Relaxed structures from a DFT study of CH3C(C)CHC(CH)CH3 adsorbed on Ru(10-15)

They can include metastable forms and reference structures, such as a clean host or a free molecule. Learned potentials proposed many of the starting structures, and made any amorphous part.

A slab (C7H8Ru80), relaxed in rev-vdW-DF2 with the first 40 atoms held:
95
Lattice="12.5651 0 0 -1.1695 10.7792 0 0 0 25" pbc="T T F"
Ru 6.883 0.747 6
Ru 6.591 3.442 6
Ru 6.299 6.136 6
Ru 6.006 8.831 6
Ru 0.308 0.034 6.134
Ru 0.016 2.728 6.134
Ru -0.276 5.423 6.134
Ru -0.569 8.118 6.134
Ru 4.544 1.856 6.803
Ru 4.252 4.551 6.803
Ru 3.96 7.246 6.803
Ru 3.667 9.941 6.803
Ru 10.535 1.143 6.937
Ru 10.242 3.838 6.937
Ru 9.95 6.533 6.937
Ru 9.657 9.227 6.937
Ru 2.498 0.271 7.607
Ru 2.205 2.966 7.607
Ru 1.913 5.661 7.607
Ru 1.621 8.355 7.607
Ru 8.196 2.252 7.741
Ru 7.903 4.947 7.741
Ru 7.611 7.642 7.741
Ru 7.318 10.337 7.741
Ru 0.159 1.381 8.411
Ru -0.134 4.075 8.411
Ru -0.426 6.77 8.411
Ru -0.718 9.465 8.411
Ru 6.149 0.667 8.544
Ru 5.857 3.362 8.544
Ru 5.564 6.057 8.544
Ru 5.272 8.752 8.544
Ru 10.385 2.49 9.214
Ru 10.092 5.185 9.214
Ru 9.8 7.88 9.214
Ru 9.508 10.574 9.214
Ru 3.81 1.777 9.348
Ru 3.518 4.471 9.348
Ru 3.225 7.166 9.348
Ru 2.933 9.861 9.348
Ru 8.349 0.899 10.016
Ru 8.057 3.596 10.007
Ru 7.752 6.287 10.011
Ru 7.445 8.991 9.986
Ru 1.768 0.185 10.13
Ru 1.476 2.886 10.116
Ru 1.187 5.583 10.115
Ru 0.892 8.273 10.129
Ru 5.996 2.024 10.796
Ru 5.707 4.702 10.797
Ru 5.428 7.411 10.802
Ru 5.13 10.095 10.802
Ru 11.971 1.3 10.94
Ru 11.668 3.998 10.939
Ru 11.372 6.687 10.929
Ru 11.11 9.385 10.944
Ru 3.932 0.431 11.647
Ru 3.636 3.125 11.637
Ru 3.346 5.813 11.644
Ru 3.05 8.512 11.64
Ru 9.627 2.4 11.74
Ru 9.335 5.102 11.734
Ru 9.061 7.742 11.708
Ru 8.777 10.527 11.779
Ru 1.612 1.586 12.325
Ru 1.267 4.238 12.324
Ru 1.014 6.896 12.323
Ru 0.746 9.615 12.346
Ru 7.526 0.851 12.478
Ru 7.262 3.514 12.474
Ru 6.948 6.173 12.477
Ru 6.66 8.893 12.591
Ru 12.242 0.019 13.142
Ru 11.887 2.684 13.084
Ru 11.599 5.36 13.091
Ru 5.311 1.94 13.233
Ru 5.019 4.628 13.234
Ru 4.726 7.326 13.231
Ru 11.279 8.095 13.166
C 8.591 9.064 13.205
Ru 4.443 10.024 13.233
C 9.47 8.898 14.354
C -0.387 9.394 14.503
H 0.694 9.401 14.765
H 8.832 6.886 14.901
C 9.975 10.192 14.917
H 10.415 0.127 15.319
C 11.353 10.263 15.288
C 9.157 7.819 15.385
H 10.032 7.611 16.019
H 8.338 8.17 16.041
H 1.524 0.737 16.089
C 0.494 0.432 16.321
H -0.132 1.334 16.394
H -0.678 10.724 17.311

A slab (C7H8Ru80), relaxed in rev-vdW-DF2 with the first 40 atoms held:
95
Lattice="12.5651 0 0 -1.1695 10.7792 0 0 0 25" pbc="T T F"
Ru 6.883 0.747 6
Ru 6.591 3.442 6
Ru 6.299 6.136 6
Ru 6.006 8.831 6
Ru 0.308 0.034 6.134
Ru 0.016 2.728 6.134
Ru -0.276 5.423 6.134
Ru -0.569 8.118 6.134
Ru 4.544 1.856 6.803
Ru 4.252 4.551 6.803
Ru 3.96 7.246 6.803
Ru 3.667 9.941 6.803
Ru 10.535 1.143 6.937
Ru 10.242 3.838 6.937
Ru 9.95 6.533 6.937
Ru 9.657 9.227 6.937
Ru 2.498 0.271 7.607
Ru 2.205 2.966 7.607
Ru 1.913 5.661 7.607
Ru 1.621 8.355 7.607
Ru 8.196 2.252 7.741
Ru 7.903 4.947 7.741
Ru 7.611 7.642 7.741
Ru 7.318 10.337 7.741
Ru 0.159 1.381 8.411
Ru -0.134 4.075 8.411
Ru -0.426 6.77 8.411
Ru -0.718 9.465 8.411
Ru 6.149 0.667 8.544
Ru 5.857 3.362 8.544
Ru 5.564 6.057 8.544
Ru 5.272 8.752 8.544
Ru 10.385 2.49 9.214
Ru 10.092 5.185 9.214
Ru 9.8 7.88 9.214
Ru 9.508 10.574 9.214
Ru 3.81 1.777 9.348
Ru 3.518 4.471 9.348
Ru 3.225 7.166 9.348
Ru 2.933 9.861 9.348
Ru 8.327 0.912 9.997
Ru 8.048 3.598 9.993
Ru 7.759 6.292 10.005
Ru 7.461 8.986 10.008
Ru 1.771 0.188 10.118
Ru 1.471 2.885 10.12
Ru 1.185 5.58 10.114
Ru 0.889 8.276 10.122
Ru 6.005 2.007 10.814
Ru 5.694 4.716 10.801
Ru 5.401 7.401 10.8
Ru 5.133 10.103 10.803
Ru 12.001 1.298 10.943
Ru 11.71 4.005 10.937
Ru 11.382 6.68 10.958
Ru 11.085 9.39 10.959
Ru 3.938 0.422 11.641
Ru 3.629 3.12 11.644
Ru 3.351 5.817 11.639
Ru 3.052 8.507 11.637
Ru 9.036 7.795 11.724
Ru 8.759 10.452 11.728
Ru 9.638 2.428 11.794
Ru 9.334 5.138 11.772
Ru 1.599 1.52 12.338
Ru 1.303 4.231 12.34
Ru 1 6.927 12.334
Ru 0.699 9.614 12.34
Ru 7.225 3.529 12.516
Ru 6.936 6.242 12.476
Ru 6.656 8.866 12.479
Ru 7.533 0.789 12.609
Ru 12.002 2.652 13.126
Ru 11.611 5.359 13.138
Ru 11.352 8.044 13.091
Ru 10.997 10.73 13.149
C 9.494 0.982 13.221
Ru 5.285 1.926 13.241
Ru 4.992 4.638 13.237
Ru 4.716 7.325 13.24
Ru 4.431 10.02 13.236
C 9.239 3.787 13.337
H 8.217 3.739 14.015
C 10.395 1.134 14.357
C 10.304 3.737 14.372
H 10.338 9.946 14.793
C 10.78 2.446 14.862
H 10.935 5.888 14.882
C 9.552 10.713 15.207
C 10.45 4.918 15.304
H 8.674 10.056 15.298
H 9.46 5.313 15.589
H 11.324 2.458 15.812
H 11.113 0.215 16.193
H 11.04 4.671 16.196

A slab (C7H8Ru80), relaxed in rev-vdW-DF2 with the first 40 atoms held:
95
Lattice="12.5651 0 0 -1.1695 10.7792 0 0 0 25" pbc="T T F"
Ru 6.883 0.747 6
Ru 6.591 3.442 6
Ru 6.299 6.136 6
Ru 6.006 8.831 6
Ru 0.308 0.034 6.134
Ru 0.016 2.728 6.134
Ru -0.276 5.423 6.134
Ru -0.569 8.118 6.134
Ru 4.544 1.856 6.803
Ru 4.252 4.551 6.803
Ru 3.96 7.246 6.803
Ru 3.667 9.941 6.803
Ru 10.535 1.143 6.937
Ru 10.242 3.838 6.937
Ru 9.95 6.533 6.937
Ru 9.657 9.227 6.937
Ru 2.498 0.271 7.607
Ru 2.205 2.966 7.607
Ru 1.913 5.661 7.607
Ru 1.621 8.355 7.607
Ru 8.196 2.252 7.741
Ru 7.903 4.947 7.741
Ru 7.611 7.642 7.741
Ru 7.318 10.337 7.741
Ru 0.159 1.381 8.411
Ru -0.134 4.075 8.411
Ru -0.426 6.77 8.411
Ru -0.718 9.465 8.411
Ru 6.149 0.667 8.544
Ru 5.857 3.362 8.544
Ru 5.564 6.057 8.544
Ru 5.272 8.752 8.544
Ru 10.385 2.49 9.214
Ru 10.092 5.185 9.214
Ru 9.8 7.88 9.214
Ru 9.508 10.574 9.214
Ru 3.81 1.777 9.348
Ru 3.518 4.471 9.348
Ru 3.225 7.166 9.348
Ru 2.933 9.861 9.348
Ru 8.325 0.911 9.994
Ru 8.048 3.599 9.991
Ru 7.76 6.292 10.005
Ru 7.462 8.985 10.009
Ru 1.771 0.188 10.117
Ru 1.471 2.887 10.118
Ru 1.184 5.58 10.115
Ru 0.889 8.276 10.121
Ru 6.005 2.008 10.815
Ru 5.692 4.715 10.802
Ru 5.402 7.402 10.8
Ru 5.133 10.103 10.802
Ru 11.99 1.302 10.945
Ru 11.711 4.004 10.938
Ru 11.383 6.682 10.956
Ru 11.082 9.391 10.956
Ru 3.938 0.423 11.639
Ru 3.63 3.12 11.645
Ru 3.35 5.817 11.64
Ru 3.054 8.508 11.638
Ru 9.037 7.795 11.732
Ru 8.76 10.459 11.73
Ru 9.64 2.421 11.798
Ru 9.337 5.137 11.772
Ru 1.599 1.52 12.335
Ru 1.302 4.228 12.343
Ru 0.998 6.93 12.334
Ru 0.7 9.615 12.337
Ru 7.225 3.53 12.516
Ru 6.937 6.243 12.476
Ru 6.656 8.867 12.48
Ru 7.533 0.787 12.604
Ru 12.003 2.647 13.132
Ru 11.612 5.362 13.139
Ru 11.341 8.055 13.088
Ru 11.012 10.742 13.123
C 9.497 0.985 13.235
Ru 5.285 1.925 13.24
Ru 4.993 4.638 13.238
Ru 4.717 7.325 13.239
Ru 4.43 10.02 13.236
C 9.241 3.785 13.334
H 8.221 3.731 14.015
C 10.315 1.124 14.42
C 10.311 3.733 14.363
C 10.764 2.437 14.866
H 10.969 5.885 14.883
H 8.989 9.813 15
C 10.468 4.916 15.294
C 10.348 0.015 15.458
H 9.48 5.321 15.57
H 11.297 2.454 15.824
H 10.14 10.766 15.998
H 9.556 0.195 16.209
H 11.049 4.663 16.19

A slab (C7H8Ru80), relaxed in rev-vdW-DF2 with the first 40 atoms held:
95
Lattice="12.5651 0 0 -1.1695 10.7792 0 0 0 25" pbc="T T F"
Ru 6.883 0.747 6
Ru 6.591 3.442 6
Ru 6.299 6.136 6
Ru 6.006 8.831 6
Ru 0.308 0.034 6.134
Ru 0.016 2.728 6.134
Ru -0.276 5.423 6.134
Ru -0.569 8.118 6.134
Ru 4.544 1.856 6.803
Ru 4.252 4.551 6.803
Ru 3.96 7.246 6.803
Ru 3.667 9.941 6.803
Ru 10.535 1.143 6.937
Ru 10.242 3.838 6.937
Ru 9.95 6.533 6.937
Ru 9.657 9.227 6.937
Ru 2.498 0.271 7.607
Ru 2.205 2.966 7.607
Ru 1.913 5.661 7.607
Ru 1.621 8.355 7.607
Ru 8.196 2.252 7.741
Ru 7.903 4.947 7.741
Ru 7.611 7.642 7.741
Ru 7.318 10.337 7.741
Ru 0.159 1.381 8.411
Ru -0.134 4.075 8.411
Ru -0.426 6.77 8.411
Ru -0.718 9.465 8.411
Ru 6.149 0.667 8.544
Ru 5.857 3.362 8.544
Ru 5.564 6.057 8.544
Ru 5.272 8.752 8.544
Ru 10.385 2.49 9.214
Ru 10.092 5.185 9.214
Ru 9.8 7.88 9.214
Ru 9.508 10.574 9.214
Ru 3.81 1.777 9.348
Ru 3.518 4.471 9.348
Ru 3.225 7.166 9.348
Ru 2.933 9.861 9.348
Ru 8.339 0.901 10.009
Ru 8.032 3.606 9.994
Ru 7.755 6.294 9.991
Ru 7.467 8.987 10.005
Ru 1.767 0.192 10.121
Ru 1.478 2.883 10.117
Ru 1.178 5.582 10.118
Ru 0.891 8.275 10.115
Ru 6.01 2.019 10.802
Ru 5.713 4.703 10.815
Ru 5.4 7.41 10.802
Ru 5.109 10.097 10.8
Ru 11.697 3.997 10.945
Ru 11.419 6.699 10.938
Ru 11.959 1.306 10.956
Ru 11.091 9.377 10.956
Ru 3.931 0.423 11.638
Ru 3.646 3.118 11.639
Ru 3.337 5.815 11.645
Ru 3.057 8.512 11.64
Ru 9.637 2.375 11.731
Ru 8.744 10.49 11.731
Ru 9.347 5.116 11.798
Ru 9.044 7.832 11.771
Ru 1.577 1.53 12.337
Ru 1.306 4.215 12.335
Ru 1.009 6.923 12.343
Ru 0.706 9.625 12.334
Ru 7.534 0.783 12.48
Ru 6.933 6.225 12.515
Ru 6.645 8.938 12.476
Ru 7.241 3.483 12.604
Ru 11.89 2.657 13.123
Ru 11.71 5.342 13.132
Ru 11.32 8.057 13.138
Ru 11.049 10.75 13.088
Ru 5.307 1.936 13.236
C 9.205 3.681 13.236
Ru 4.993 4.62 13.24
Ru 4.701 7.333 13.238
Ru 4.424 10.02 13.239
C 8.947 6.48 13.334
H 7.927 6.424 14.015
C 10.023 3.822 14.421
C 10.017 6.431 14.362
C 10.47 5.135 14.867
H 10.671 8.585 14.879
H 9.887 1.729 14.997
C 10.172 7.615 15.292
C 10.062 2.712 15.457
H 9.184 8.018 15.569
H 11.004 5.154 15.824
H 11.02 2.695 16.004
H 9.261 2.879 16.201
H 10.755 7.364 16.187

A slab (C7H8Ru80), relaxed in rev-vdW-DF2 with the first 40 atoms held:
95
Lattice="12.5651 0 0 -1.1695 10.7792 0 0 0 25" pbc="T T F"
Ru 6.883 0.747 6
Ru 6.591 3.442 6
Ru 6.299 6.136 6
Ru 6.006 8.831 6
Ru 0.308 0.034 6.134
Ru 0.016 2.728 6.134
Ru -0.276 5.423 6.134
Ru -0.569 8.118 6.134
Ru 4.544 1.856 6.803
Ru 4.252 4.551 6.803
Ru 3.96 7.246 6.803
Ru 3.667 9.941 6.803
Ru 10.535 1.143 6.937
Ru 10.242 3.838 6.937
Ru 9.95 6.533 6.937
Ru 9.657 9.227 6.937
Ru 2.498 0.271 7.607
Ru 2.205 2.966 7.607
Ru 1.913 5.661 7.607
Ru 1.621 8.355 7.607
Ru 8.196 2.252 7.741
Ru 7.903 4.947 7.741
Ru 7.611 7.642 7.741
Ru 7.318 10.337 7.741
Ru 0.159 1.381 8.411
Ru -0.134 4.075 8.411
Ru -0.426 6.77 8.411
Ru -0.718 9.465 8.411
Ru 6.149 0.667 8.544
Ru 5.857 3.362 8.544
Ru 5.564 6.057 8.544
Ru 5.272 8.752 8.544
Ru 10.385 2.49 9.214
Ru 10.092 5.185 9.214
Ru 9.8 7.88 9.214
Ru 9.508 10.574 9.214
Ru 3.81 1.777 9.348
Ru 3.518 4.471 9.348
Ru 3.225 7.166 9.348
Ru 2.933 9.861 9.348
Ru 8.337 0.908 10.004
Ru 8.059 3.6 10.008
Ru 7.76 6.286 10.011
Ru 7.455 8.99 9.991
Ru 1.762 0.193 10.119
Ru 1.475 2.886 10.117
Ru 1.18 5.579 10.114
Ru 0.894 8.273 10.127
Ru 6.001 2.018 10.801
Ru 5.707 4.704 10.806
Ru 5.411 7.397 10.779
Ru 5.102 10.106 10.795
Ru 11.976 1.29 10.946
Ru 11.674 3.991 10.941
Ru 11.396 6.695 10.945
Ru 11.116 9.384 10.917
Ru 3.907 0.43 11.641
Ru 3.047 8.531 11.626
Ru 9.627 2.401 11.738
Ru 3.639 3.13 11.661
Ru 9.343 5.103 11.735
Ru 3.333 5.816 11.653
Ru 9.078 7.784 11.708
Ru 8.775 10.502 11.713
Ru 1.582 1.549 12.334
Ru 1.277 4.226 12.334
Ru 1.011 6.915 12.334
Ru 0.685 9.618 12.337
Ru 7.52 0.845 12.471
Ru 7.271 3.512 12.471
Ru 6.979 6.202 12.476
Ru 6.745 8.93 12.505
Ru 11.9 2.648 13.086
Ru 11.611 5.355 13.085
Ru 11.226 8.062 13.106
Ru 10.936 10.682 13.101
Ru 5.319 1.94 13.233
Ru 5.029 4.612 13.235
Ru 4.716 7.301 13.264
C 9.293 9.133 13.35
Ru 4.471 10.033 13.299
C 8.119 9.148 14.253
H 7.839 6.988 14.354
C 7.272 7.958 14.383
H 9.432 0.454 14.834
C 4.918 8.799 14.839
C 5.968 7.866 15.093
C 7.988 10.26 15.27
H 4.096 8.833 15.58
H 6.97 10.325 15.675
H 6.4 5.969 16.044
H 8.685 10.055 16.103
C 5.92 6.933 16.282
H 4.889 6.737 16.607
H 6.474 7.373 17.13
